Relaxed structures: amorphous B76H24 at 1.964 g/cm³

A learned potential made each cell by melting and quenching, and DFT then relaxed it at 0 K.

A cell of the glass, at a fixed density (B93H29), relaxed in r2SCAN+rVV10:
122
Lattice="9.5636 0 0 0 9.5636 0 0 0 9.5636" pbc="T T T"
H 9.001 2.835 0.115
B 1.665 9.241 0.141
B 8.333 5.268 0.425
B 6.975 6.667 0.453
B 5.308 7.528 0.494
B 0.29 2.176 0.592
B 6.684 4.912 0.578
B 0.108 0.428 0.717
B 6.573 0.52 0.664
H 6.435 1.701 0.733
B 8.175 9.291 0.663
H 2.821 4.559 0.791
B 2.588 5.706 0.769
B 3.891 6.723 0.859
B 3.01 0.162 1.231
B 3.192 1.954 1.17
H 4.231 2.506 1.296
B 8.043 7.74 1.441
B 5.498 8.945 1.434
B 5.556 6.035 1.455
B 1.086 6.298 1.508
B 1.616 2.662 1.688
B 7.868 4.332 1.742
H 8.21 3.22 1.839
B 3.862 8.311 1.805
B 1.359 9.399 1.826
H 0.874 4.956 2.01
B 6.427 7.472 1.986
B 9.239 5.396 2.126
B 7.087 9.074 2.061
B 0.479 1.315 2.214
B 2.692 6.846 2.243
B 9.297 7.097 2.249
H 1.691 3.638 2.345
B 6.231 4.649 2.264
B 2.244 1.227 2.45
B 1.23 7.883 2.401
H 5.618 3.673 2.515
H 7.093 2.381 2.828
B 6.055 6.226 3.189
B 7.578 5.042 3.417
H 2.736 1.445 3.493
B 3.705 7.739 3.508
B 8.937 1.033 3.586
H 4.081 3.971 3.558
B 7.408 9.537 3.62
B 9.075 6.076 3.689
H 4.938 1.231 3.845
B 7.415 1.76 3.76
B 2.809 6.088 3.792
B 0.288 7.648 3.829
B 1.983 7.628 4
H 7.562 4.138 4.157
B 4.659 6.406 4.214
B 3.808 4.824 4.33
B 5.967 0.977 4.39
B 7.472 6.446 4.378
B 9.05 8.997 4.407
H 1.554 3.764 4.543
H 2.963 0.403 4.705
B 1.135 6.268 4.654
B 7.577 8.106 4.731
B 3.047 8.809 4.744
B 4.657 8.16 4.854
B 6.124 8.972 4.887
H 9.079 3.243 4.986
B 2.101 4.712 4.989
H 1.289 0.876 5.059
B 8.521 2.21 5.104
B 0.13 0.786 5.18
B 6.689 2.26 5.223
H 6.054 3.243 5.182
H 5.975 4.792 5.45
H 2.517 2.23 5.606
B 4.884 5.392 5.585
B 3.688 4.261 5.947
H 4.187 3.218 6.145
B 7.7 6.825 6.074
B 6.149 0.808 6.172
B 1.016 5.621 6.227
B 3.579 8.192 6.201
B 9.017 9.11 6.237
B 6.667 5.536 6.295
B 4.777 6.957 6.262
B 7.13 8.504 6.288
B 8.99 1.319 6.649
B 2.262 2.19 6.747
H 5.112 0.832 6.767
B 7.42 1.931 6.773
H 8.92 3.767 6.782
H 7.032 4.588 6.897
B 2.374 4.782 6.889
B 9.117 6.426 6.959
B 2.243 8.646 7.033
B 4.049 5.494 7.135
B 6.31 7.121 7.079
B 0.546 8.016 7.101
B 7.616 0.286 7.231
B 9.395 4.753 7.156
B 0.797 1.681 7.426
B 3.505 7.152 7.467
B 2.336 0.711 7.621
H 7.159 2.74 7.605
B 1.967 3.317 7.933
H 4.646 5.067 8.075
B 3.333 2.115 8.169
B 1.322 4.877 8.166
H 4.463 2.457 8.27
B 9.474 7.25 8.5
B 9.309 5.481 8.641
B 6.437 7.627 8.644
H 4.627 9.407 8.584
B 1.45 7.903 8.661
B 7.212 9.271 8.754
B 1.039 1.097 8.977
B 2.906 6.975 9.01
H 6.199 4.303 9.241
B 5.566 9.06 9.207
B 2.75 0.968 9.309
B 1.264 6.282 9.266
B 8.066 7.83 9.271
B 1.937 2.541 9.512

A cell of the glass, at a fixed density (B91H29), relaxed in r2SCAN+rVV10:
120
Lattice="9.4965 0 0 0 9.4965 0 0 0 9.4965" pbc="T T T"
B 0.938 0.662 0.108
H 7.789 0.684 0.111
B 5.348 3.748 0.06
B 2.445 4.009 0.116
B 0.895 4.986 0.144
B 6.794 4.824 0.166
B 5.363 5.833 0.204
B 2.372 5.895 0.281
H 4.896 0.263 0.707
B 2.526 0.956 0.785
B 6.831 3.14 0.782
B 0.924 3.36 0.752
B 3.863 5.234 0.758
B 8.815 1.097 0.852
B 3.826 0.038 1.493
B 3.883 3.737 1.529
B 2.377 2.863 1.593
B 7.739 4.472 1.641
B 9.468 4.546 1.631
B 6.703 5.946 1.599
B 0.961 6.03 1.602
H 0.365 7.031 1.571
H 7.292 6.978 1.58
B 5.321 2.759 1.686
B 0.321 0.095 1.808
B 5.168 0.997 1.792
B 4.79 6.487 1.786
B 2.939 6.551 1.757
H 0.101 8.444 1.773
B 3.662 1.72 2.076
B 3.879 7.986 2.241
H 6.053 0.482 2.363
B 0.913 3.321 2.536
B 8.665 1.077 2.566
B 6.828 3.236 2.556
B 3.832 5.114 2.578
H 1.445 0.385 2.729
B 6.871 4.873 3.139
B 0.779 4.954 3.139
B 2.267 5.798 3.144
B 2.476 7.5 3.149
H 1.487 8.098 3.124
H 6.288 8.135 3.146
H 7.571 0.778 3.157
B 2.371 4.058 3.224
B 5.362 5.689 3.213
B 5.319 7.462 3.2
B 5.45 3.868 3.344
H 3.491 1.692 3.448
B 7.753 2.178 3.41
B 0.47 0.571 3.535
B 0.012 2.284 3.495
H 8.457 7.625 3.782
B 3.876 7.873 4.222
H 0.219 9.134 4.23
B 9.346 5.346 4.541
B 7.612 5.358 4.583
H 3.901 8.966 4.639
H 7.415 1.914 4.652
B 3.646 2.189 4.74
B 3.027 3.759 4.744
B 2.423 6.721 4.704
B 8.454 6.856 4.687
H 5.645 0.796 4.763
B 5.282 6.662 4.768
B 4.983 3.34 4.912
B 0.673 1.72 4.95
B 8.553 2.555 4.975
H 1.404 7.381 5.215
B 5.095 1.621 5.437
B 4.506 5.063 5.418
B 2.145 2.302 5.511
B 8.428 4.223 5.615
B 2.89 5.235 5.572
B 0.419 6.558 5.608
B 3.846 6.738 5.727
B 6.938 6.69 5.658
H 3.231 0.092 6.179
H 8.227 0.507 6.336
B 3.502 1.218 6.272
B 1.118 0.989 6.428
B 8.922 1.447 6.448
B 8.56 7.459 6.448
B 6.009 2.683 6.485
B 7.723 2.773 6.536
B 2.033 3.999 6.476
B 5.449 4.286 6.548
B 0.518 4.924 6.483
B 6.971 5.071 6.545
H 8.648 8.614 6.453
H 1.379 9.338 6.477
B 5.74 7.742 6.703
B 5.061 1.349 7.169
B 2.155 2.278 7.202
B 3.823 4.86 7.22
B 8.497 4.211 7.295
B 0.475 6.629 7.258
B 7.012 6.667 7.343
B 4.075 7.448 7.292
B 5.894 9.367 7.265
H 1.416 7.267 7.596
H 3.284 8.285 7.611
B 0.645 1.711 7.868
H 6.93 9.368 7.887
B 3.647 1.908 7.983
B 8.592 2.515 7.957
B 4.878 3.179 7.978
B 2.975 3.497 8.091
B 8.521 6.854 8.215
B 7.668 5.329 8.323
B 9.428 5.348 8.285
B 5.443 7.152 8.362
B 3.988 6.075 8.464
H 2.666 6.644 8.781
H 0.834 9.169 8.922
H 3.341 1.257 9.06
H 8.558 7.651 9.098
H 5.628 8.088 9.108
B 0.106 2.258 9.347
B 7.846 2.084 9.436

A cell of the glass, at a fixed density (B91H29), relaxed in r2SCAN+rVV10:
120
Lattice="9.4965 0 0 0 9.4965 0 0 0 9.4965" pbc="T T T"
B 3.904 9.348 0.033
H 2.931 0.521 0.07
B 0.185 4.362 0.073
B 6.625 8.415 0.083
B 7.997 4.374 0.167
B 5.945 2.604 0.348
B 4.413 3.383 0.3
H 3.581 2.562 0.426
B 4.909 6.063 0.39
B 3.948 7.532 0.43
B 3.108 5.969 0.503
B 5.518 0.261 0.601
H 5.86 1.418 0.949
H 9.14 6.604 0.996
H 8.136 0.79 1.183
H 1.436 1.806 1.21
B 5.671 7.312 1.223
B 9.025 5.459 1.268
B 8.439 1.875 1.545
B 4.169 4.805 1.494
B 0.58 2.492 1.628
B 7.213 3.176 1.568
B 4.501 8.661 1.613
B 5.456 3.594 1.687
B 0.916 4.448 1.738
B 7.34 4.896 1.706
B 6.214 8.752 1.749
B 5.755 5.668 1.819
B 2.455 5.277 1.908
H 2.947 1.923 2.143
H 1.951 9.314 2.215
H 2.276 6.533 2.447
H 8.779 8.083 2.386
H 3.802 8.734 2.537
H 6.863 8.958 2.711
B 9.293 1.879 3.117
B 7.709 2.393 3.102
B 3.258 2.466 3.138
B 0.732 3.391 3.104
B 9.191 4.932 3.088
B 4.878 3.118 3.2
B 3.369 4.255 3.189
B 7.505 4.129 3.276
B 5.078 6.025 3.337
B 1.545 8.955 3.273
H 4.466 0.444 3.415
B 1.581 7.286 3.432
B 9.396 8.131 3.395
H 6.908 1.359 3.558
H 4.402 6.952 3.599
B 0.26 0.477 3.918
B 4.392 1.496 3.919
B 2.106 3.393 3.997
B 0.276 6.281 3.997
B 8.848 3.403 4.087
B 5.969 1.971 4.225
B 6.14 3.61 4.281
B 4.606 4.601 4.353
B 6.306 5.26 4.373
B 1.788 0.52 4.717
B 2.781 1.877 4.738
B 2.509 8.27 4.694
H 3.698 8.296 4.667
B 2.757 4.827 4.754
B 1.866 6.272 4.787
B 8.703 7.318 4.91
B 8.641 9.012 4.884
H 7.494 9.373 4.947
B 7.235 6.59 5.13
H 6.247 7.839 5.159
B 4.996 1.511 5.641
B 0.321 0.542 5.657
B 6.348 2.626 5.744
B 2.325 3.356 5.72
B 5.582 4.245 5.743
B 0.455 6.369 5.732
B 8.984 3.53 5.823
H 5.066 0.387 5.979
B 5.89 7.048 6.02
B 3.846 4.256 6.114
B 1.833 7.39 6.147
B 6.597 5.485 6.218
B 1.715 9.063 6.15
B 0.094 8.205 6.293
B 3.487 2.331 6.386
B 9.296 1.919 6.575
B 7.721 2.727 6.634
B 7.959 4.632 6.733
B 0.102 5.016 6.654
B 5.016 2.942 6.765
B 1.004 3.406 6.827
H 2.353 9.475 7.064
B 4.753 6.929 7.183
B 3.853 5.434 7.313
B 2.947 6.965 7.326
H 3.095 1.756 7.351
H 9.061 8.224 7.359
H 5.805 0.209 7.552
B 8.227 1.769 8.034
B 1.047 4.795 8.078
B 8.799 5.435 8.146
H 7.77 0.704 8.246
B 0.443 1.814 8.175
B 6.952 4.695 8.225
B 5.466 3.357 8.348
B 5.459 5.661 8.273
H 8.599 6.583 8.335
B 3.952 8.092 8.293
B 2.487 5.619 8.38
H 1.002 0.817 8.5
B 5.34 9.18 8.485
B 7.17 3.024 8.565
B 1.182 3.234 8.7
B 5.45 7.354 8.784
B 4.044 4.853 8.936
B 2.443 7.278 8.996
H 2.203 2.953 9.184
H 7.752 8.41 9.225
H 1.482 7.904 9.295
B 9.04 2.707 9.481

A cell of the glass, at a fixed density (B93H29), relaxed in r2SCAN+rVV10:
122
Lattice="9.5636 0 0 0 9.5636 0 0 0 9.5636" pbc="T T T"
B 9.281 6.134 0.022
H 4.381 0.08 0.142
B 6.874 4.558 0.095
B 2.187 3.391 0.419
B 8.263 1.253 0.517
B 9.109 9.098 0.457
H 7.075 1.21 0.643
B 2.317 1.637 0.635
B 3.727 2.579 0.641
B 9.18 2.916 0.617
B 8.509 4.471 0.604
B 8.192 7.583 0.639
B 2.175 7.66 0.748
B 4.536 5.087 0.843
B 5.934 5.94 0.806
H 3.361 7.76 0.815
B 1.311 6.084 1.046
B 1.094 9.026 1.351
B 6.502 7.452 1.597
B 1.001 2.779 1.731
B 1.901 4.525 1.742
B 9.298 6.504 1.689
B 7.192 4.593 1.817
B 9.209 1.739 1.885
B 3.764 4.121 1.932
B 9.189 8.3 1.937
H 5.868 8.398 1.937
B 1.409 1.035 1.973
H 5.488 2.1 1.974
B 4.396 2.471 2.239
B 1.224 7.458 2.202
B 3.104 1.018 2.331
H 6.746 3.596 2.253
H 3.569 9.497 2.254
B 7.936 7.168 2.527
B 6.555 6.024 2.573
B 8.327 5.518 2.836
H 6.239 1.06 3.264
B 1.287 3.625 3.292
B 8.552 1.925 3.419
B 2.77 4.651 3.362
H 5.786 5.966 3.473
B 1.9 1.687 3.569
B 4.165 3.571 3.581
B 8.566 8.432 3.555
B 3.663 1.889 3.726
B 9.513 4.779 3.826
B 1.62 7.372 3.897
B 7.028 1.438 4.048
H 5.959 8.534 3.978
H 6.988 4.014 4.12
B 8.418 0.389 4.204
B 2.632 3.177 4.284
H 5.058 3.957 4.251
B 8.068 7.026 4.267
H 4.043 8.116 4.303
H 4.224 1.109 4.41
B 0.331 1.425 4.416
B 9.397 3.066 4.447
B 2.574 5.962 4.497
B 7.486 3.094 4.634
B 6.955 8.429 4.589
B 0.758 5.981 4.679
B 0.138 7.679 4.654
B 3.136 7.608 4.876
B 1.611 0.764 5.241
H 2.4 3.288 5.418
B 6.411 1.933 5.548
B 7.362 0.446 5.595
H 5.241 1.921 5.6
B 1.867 8.702 5.58
B 9.276 0.387 5.734
B 7.166 6.986 5.702
H 6.383 6.113 5.805
B 8.928 6.711 5.777
B 8.778 3.646 5.924
B 0.131 5.142 6.037
B 1.831 5.533 6.04
B 3.425 6.272 6.029
B 0.523 1.976 6.129
H 4.456 5.722 6.212
B 0.107 8.264 6.319
B 7.028 3.291 6.386
B 6.834 8.553 6.373
H 3.92 3.634 6.498
H 6.297 4.179 6.647
B 3.046 7.847 6.679
H 3.986 0.699 6.774
H 5.803 8.71 6.927
B 8.38 9.235 7.038
B 7.14 1.714 7.076
B 8.142 7.561 7.085
B 8.881 1.293 7.216
B 1.43 8.077 7.345
H 3.914 8.362 7.294
B 1.881 2.108 7.365
B 8.341 2.884 7.436
B 3.422 3.093 7.416
B 9.001 4.522 7.4
B 2.166 6.499 7.396
B 1.146 4.949 7.453
B 3.469 1.345 7.615
H 5.763 5.822 7.795
H 6.554 1.161 7.927
B 1.96 3.71 8.21
H 5.611 2.485 8.497
B 4.47 2.409 8.631
B 8.14 5.168 8.646
B 8.019 6.881 8.568
B 8.849 0.394 8.65
B 2.108 0.783 8.668
B 9.019 2.091 8.746
B 6.559 5.922 8.662
B 1.396 6.856 8.896
B 1.16 2.341 8.992
B 3.555 3.845 8.982
H 5.966 8.348 9.022
H 4.086 5.027 9.069
B 1.236 8.785 9.088
B 3.734 0.986 9.309
H 6.349 3.531 9.455
B 6.587 7.439 9.459

A cell of the glass, at a fixed density (B91H29), relaxed in r2SCAN+rVV10:
120
Lattice="9.4965 0 0 0 9.4965 0 0 0 9.4965" pbc="T T T"
B 8.972 6.664 0.006
B 4.624 2.859 0.444
H 4.747 5.531 0.599
H 3.765 8.985 0.552
H 6.236 0.792 0.685
H 9.204 2.59 0.712
B 6.212 3.416 0.707
B 2.658 8.076 1.003
B 1.684 0.969 1.119
B 4.873 4.479 1.134
H 1.701 2.368 1.247
H 3.304 7.101 1.179
B 5.863 1.72 1.328
H 2.44 3.878 1.268
B 3.301 0.218 1.475
B 3.914 1.849 1.562
B 0.489 2.12 1.573
B 3.518 3.555 1.627
B 9.056 6.717 1.743
B 8.826 3.319 1.938
H 2.007 5.554 1.906
H 6.677 8.054 1.93
B 7.185 2.913 2.012
H 6.698 5.548 1.953
H 8.921 0.073 2.183
B 6.224 4.37 2.214
B 2.018 9.1 2.324
B 0.563 0.673 2.461
B 9.081 4.945 2.534
B 1.081 5.872 2.559
B 7.55 7.601 2.605
B 7.689 5.89 2.72
B 1.042 7.613 2.738
B 4.772 1.234 2.827
B 9.069 8.395 2.78
B 4.505 4.422 2.896
B 6.463 1.665 3.126
B 3.736 2.735 3.108
B 0.007 2.224 3.165
H 4.24 8.189 3.171
B 3.645 9.371 3.24
B 6.505 3.383 3.643
B 7.992 2.14 3.908
B 0.609 4.884 3.935
B 5.119 2.547 4.098
B 4.26 5.64 4.114
B 1.379 6.583 4.106
B 7.221 6.784 4.141
B 7.98 8.426 4.114
B 1.108 1.535 4.168
B 8.32 5.081 4.16
B 5.443 0.805 4.287
B 2.627 2.407 4.274
B 4.216 7.474 4.295
B 2.606 0.709 4.431
B 0.313 8.206 4.398
B 7.246 0.468 4.526
B 1.144 3.33 4.602
B 5.678 6.625 4.709
B 2.875 6.548 4.81
B 7.654 3.591 4.866
B 1.06 0.1 5.087
B 5.961 3.666 5.433
B 2.589 3.551 5.603
B 3.412 5.065 5.606
B 5.148 5.139 5.557
B 0.519 6.798 5.624
B 8.463 7.513 5.618
B 5.851 0.058 5.682
B 4.958 1.759 5.714
B 8.159 1.915 5.728
B 5.11 8.019 5.674
B 0.288 1.69 5.82
B 3.314 1.745 5.846
B 8.595 5.799 5.799
B 3.396 7.982 5.777
B 2.583 9.458 5.947
B 1.03 3.404 6.43
B 7.32 0.361 6.48
B 7.34 3.447 6.535
B 5.717 6.56 6.475
B 2.912 6.485 6.561
B 1.1 0.268 6.782
B 5.839 2.753 6.953
B 7.281 6.646 7.002
B 5.82 1.053 7.118
B 0.316 4.875 7.06
B 4.343 5.625 7.058
B 1.35 6.629 7.138
B 4.32 7.373 7.145
B 8.094 8.426 7.083
B 2.484 2.762 7.153
B 8.027 4.91 7.165
B 0.412 8.294 7.204
B 2.565 1.038 7.329
B 7.324 1.878 7.325
B 1.009 1.901 7.425
H 5.129 3.349 7.651
H 5.223 0.553 8.007
H 3.003 3.419 7.983
H 4.38 4.996 8.058
H 4.327 7.969 8.176
H 3.199 0.676 8.262
H 7.881 1.879 8.371
H 0.381 2.04 8.418
B 1.01 5.695 8.548
B 7.43 7.596 8.518
B 7.533 5.891 8.609
B 0.842 7.383 8.612
B 8.933 4.952 8.65
B 8.961 8.363 8.683
H 4.304 2.562 8.867
H 6.497 8.067 9.083
H 1.864 5.171 9.186
H 6.595 5.563 9.239
H 6.874 3.568 9.252
H 8.94 3.98 9.31
H 8.968 9.351 9.347
H 1.908 8.004 9.427
H 1.49 0.692 9.493
